Relaxed structures: P4/nmm NdSF(001) on P63/mmc MoSe2(0001)

3 cells of NdSF(001) on 5 of MoSe2(0001), with [110] along [1-100]; the film is strained by +3.1% and −0.8% in the plane and −1.1% along its normal. The learned potential PET-MAD placed the film on the substrate, for up to three pairs of terminations. DFT then relaxed up to 6 Å on each side of the interface, with the rest of the substrate held and the rest of the film rigid, and the same atoms of each slab alone.

The interface (18 F, 20 Mo, 18 Nd, 18 S and 40 Se atoms), relaxed in r2SCAN+rVV10:
114
Lattice="0 5.733 0 -8.2749 -2.8665 0 0 0 60.48" pbc="T T F"
Se -6.615 -1.911 7.68
Se -8.27 0.955 7.68
Se -4.96 0.955 7.68
Se -1.65 0.955 7.68
Se -3.305 3.822 7.68
Mo -8.272 -0.956 9.334
Mo -4.962 -0.956 9.334
Mo -6.617 1.91 9.334
Mo -3.307 1.91 9.334
Mo -1.652 4.777 9.334
Se -6.617 -1.912 10.983
Se -8.273 0.954 10.983
Se -4.963 0.954 10.983
Se -1.653 0.954 10.983
Se -3.308 3.821 10.983
Se -4.965 -0.956 14.268
Se -6.62 1.911 14.268
Se -3.31 1.911 14.268
Se 0 1.911 14.268
Se -1.655 4.777 14.268
Mo -6.62 -1.911 15.927
Mo -4.965 0.956 15.927
Mo -1.655 0.956 15.927
Mo -3.31 3.822 15.927
Mo 0 3.822 15.927
Se -4.965 -0.956 17.587
Se -6.62 1.911 17.587
Se -3.31 1.911 17.587
Se 0 1.911 17.587
Se -1.655 4.777 17.587
Se -6.62 -1.911 20.831
Se -4.965 0.956 20.831
Se -1.655 0.956 20.831
Se -3.31 3.822 20.831
Se 0 3.822 20.831
Mo -4.965 -0.956 22.49
Mo -6.62 1.911 22.49
Mo -3.31 1.911 22.49
Mo 0 1.911 22.49
Mo -1.655 4.777 22.49
Se -6.62 -1.911 24.15
Se -4.965 0.956 24.15
Se -1.655 0.956 24.15
Se -3.31 3.822 24.15
Se 0 3.822 24.15
Se -8.27 -0.958 27.373
Se -4.968 -0.955 27.372
Se -6.62 1.905 27.375
Se -3.31 1.917 27.371
Se -1.651 4.782 27.371
Mo -6.618 -1.919 29.032
Mo -4.963 0.955 29.029
Mo -1.654 0.963 29.026
Mo -3.309 3.832 29.024
Mo -0.001 3.818 29.031
Se -8.27 -0.965 30.686
Se -4.966 -0.958 30.685
Se -6.62 1.893 30.687
Se -3.309 1.929 30.68
Se -1.654 4.791 30.682
S -3.689 0.442 33.933
S -6.448 3.348 33.941
S -0.932 3.322 33.936
Nd -6.448 0.456 34.826
Nd -0.931 0.458 34.829
Nd -3.69 3.326 34.83
F -7.828 -0.975 36.389
F -5.068 -0.976 36.391
F -7.827 1.891 36.382
F -5.069 1.89 36.379
F -2.312 1.888 36.384
F -2.31 4.755 36.387
Nd -3.69 0.456 37.931
Nd -6.448 3.323 37.93
Nd -0.931 3.322 37.93
S -6.448 0.456 38.766
S -0.931 0.456 38.766
S -3.69 3.322 38.766
S -3.689 0.455 40.818
S -6.447 3.322 40.818
S -0.931 3.322 40.818
Nd -6.449 0.455 41.649
Nd -0.932 0.456 41.649
Nd -3.691 3.322 41.649
F -7.828 -0.978 43.202
F -5.069 -0.977 43.203
F -7.828 1.89 43.203
F -5.069 1.888 43.202
F -2.311 1.889 43.203
F -2.311 4.755 43.202
Nd -3.69 0.457 44.755
Nd -6.448 3.323 44.755
Nd -0.932 3.324 44.755
S -6.448 0.456 45.587
S -0.931 0.456 45.587
S -3.69 3.322 45.587
S -3.689 0.455 47.639
S -6.447 3.322 47.639
S -0.931 3.322 47.639
Nd -6.449 0.453 48.514
Nd -0.932 0.453 48.514
Nd -3.691 3.32 48.514
F -7.821 -0.984 50.138
F -5.065 -0.982 50.139
F -7.823 1.885 50.139
F -5.062 1.882 50.138
F -2.307 1.885 50.139
F -2.304 4.749 50.138
Nd -3.686 0.447 51.781
Nd -6.444 3.313 51.781
Nd -0.928 3.313 51.781
S -6.443 0.452 52.712
S -0.926 0.452 52.712
S -3.684 3.318 52.712

The strained slab of P4/nmm NdSF(001) alone (18 F, 18 Nd and 18 S atoms), relaxed in r2SCAN+rVV10:
54
Lattice="0 5.733 0 -8.2749 -2.8665 0 0 0 33.6" pbc="T T F"
S -3.691 0.456 7.496
S -6.449 3.323 7.496
S -0.933 3.323 7.496
Nd -6.449 0.455 8.418
Nd -0.933 0.455 8.418
Nd -3.691 3.322 8.418
F -7.827 -0.979 9.976
F -5.071 -0.979 9.976
F -7.829 1.887 9.976
F -5.069 1.887 9.976
F -2.313 1.887 9.976
F -2.311 4.754 9.976
Nd -3.691 0.453 11.525
Nd -6.449 3.32 11.525
Nd -0.933 3.32 11.525
S -6.449 0.453 12.363
S -0.933 0.453 12.363
S -3.691 3.319 12.363
S -3.691 0.452 14.415
S -6.449 3.319 14.415
S -0.932 3.319 14.415
Nd -6.45 0.452 15.247
Nd -0.934 0.452 15.247
Nd -3.692 3.319 15.247
F -7.829 -0.982 16.799
F -5.071 -0.98 16.801
F -7.829 1.886 16.801
F -5.071 1.885 16.799
F -2.312 1.886 16.801
F -2.312 4.751 16.799
Nd -3.691 0.454 18.353
Nd -6.45 3.32 18.353
Nd -0.933 3.32 18.353
S -6.449 0.453 19.185
S -0.933 0.453 19.185
S -3.691 3.319 19.185
S -3.691 0.452 21.237
S -6.449 3.319 21.237
S -0.932 3.319 21.237
Nd -6.45 0.45 22.112
Nd -0.934 0.45 22.112
Nd -3.692 3.317 22.112
F -7.822 -0.987 23.736
F -5.066 -0.985 23.736
F -7.824 1.882 23.736
F -5.064 1.879 23.736
F -2.308 1.882 23.736
F -2.305 4.746 23.736
Nd -3.688 0.444 25.378
Nd -6.446 3.31 25.378
Nd -0.929 3.31 25.378
S -6.444 0.449 26.309
S -0.927 0.449 26.309
S -3.686 3.315 26.309
